Relaxed point defects in BiInO4 (P2/c)

Each is one defect in a periodic cell, named by the atoms that it adds and removes. Nearby atoms may have rearranged, and its site needn't be the most stable one. Unless it was free, the lattice is the bulk crystal's, which may come from another functional.

Bi in place of one O atom (Bi13In12O47, charge +6, atomic moments summing to 0.8 μB), loosely relaxed in r2SCAN:
72
Lattice="5.0479 -5.876 -5.4437 5.0479 5.876 -5.4437 4.7433 0 10.7374" pbc="T T T"
O 8.976 0.704 -7.857
Bi 10.122 -0.98 -6.958
In 7.717 2.017 -6.653
O 11.124 0.706 -5.964
O 6.36 0.528 -5.895
O 6.445 3.527 -5.883
O 6.409 -2.448 -5.65
O 8.933 -0.389 -5.23
O 8.916 2.572 -5.042
Bi 5.136 0.984 -4.184
Bi 5.847 -4.285 -4.089
In 7.777 -1.642 -4.12
Bi 10.043 1.104 -4.139
In 7.547 4.056 -4.112
O 6.339 2.386 -3.285
O 6.22 -0.602 -3.16
O 6.26 5.442 -3.159
O 11.053 -0.534 -3.139
O 3.908 0.554 -2.468
O 3.855 -2.395 -2.402
O 8.822 0.59 -2.423
O 8.678 3.536 -2.377
O 8.459 -2.301 -2.165
O 3.602 3.589 -2.166
In 7.397 1.974 -1.509
Bi 5.016 -0.973 -1.438
Bi 9.935 -0.941 -1.356
In 2.664 1.816 -1.288
In 7.796 -4.174 -1.096
O 6.557 -2.304 -0.681
O 11.364 -2.229 -0.652
O 6.121 0.602 -0.468
O 6.174 3.528 -0.472
O 1.155 0.524 -0.42
O 11.078 0.747 -0.359
O 8.596 2.649 0.138
O 3.811 -0.483 0.238
O 8.733 -0.332 0.307
O 13.702 -0.918 0.402
O 8.859 -3.384 0.48
O 3.332 2.203 0.741
Bi 12.519 0.567 1.193
In 12.343 -2.431 1.256
In 7.545 -1.796 1.305
Bi 4.983 1.002 1.301
In 7.336 4.082 1.268
Bi 9.49 1.391 1.393
O 11.087 -0.726 2.044
O 6.388 -3.476 2.069
O 11.342 2.126 2.104
O 6.269 2.355 2.145
O 6.098 -0.56 2.277
O 11.157 -3.681 2.363
O 8.691 3.312 2.854
O 8.684 -2.333 3.041
O 3.822 0.542 3.023
O 8.724 0.472 3.047
O 8.622 -5.448 3.052
In 7.409 -3.826 3.847
Bi 10.025 -1.099 3.949
In 7.273 1.839 3.934
Bi 4.914 -1.062 4.027
Bi 9.804 4.759 3.996
O 6.27 -2.332 4.933
O 6.005 0.537 5.046
O 8.806 -0.634 5.624
O 8.538 2.207 5.6
O 3.582 -0.4 5.654
O 8.533 -3.753 5.762
In 7.394 -1.789 6.653
Bi 4.84 0.924 6.818
O 5.889 -0.728 7.667
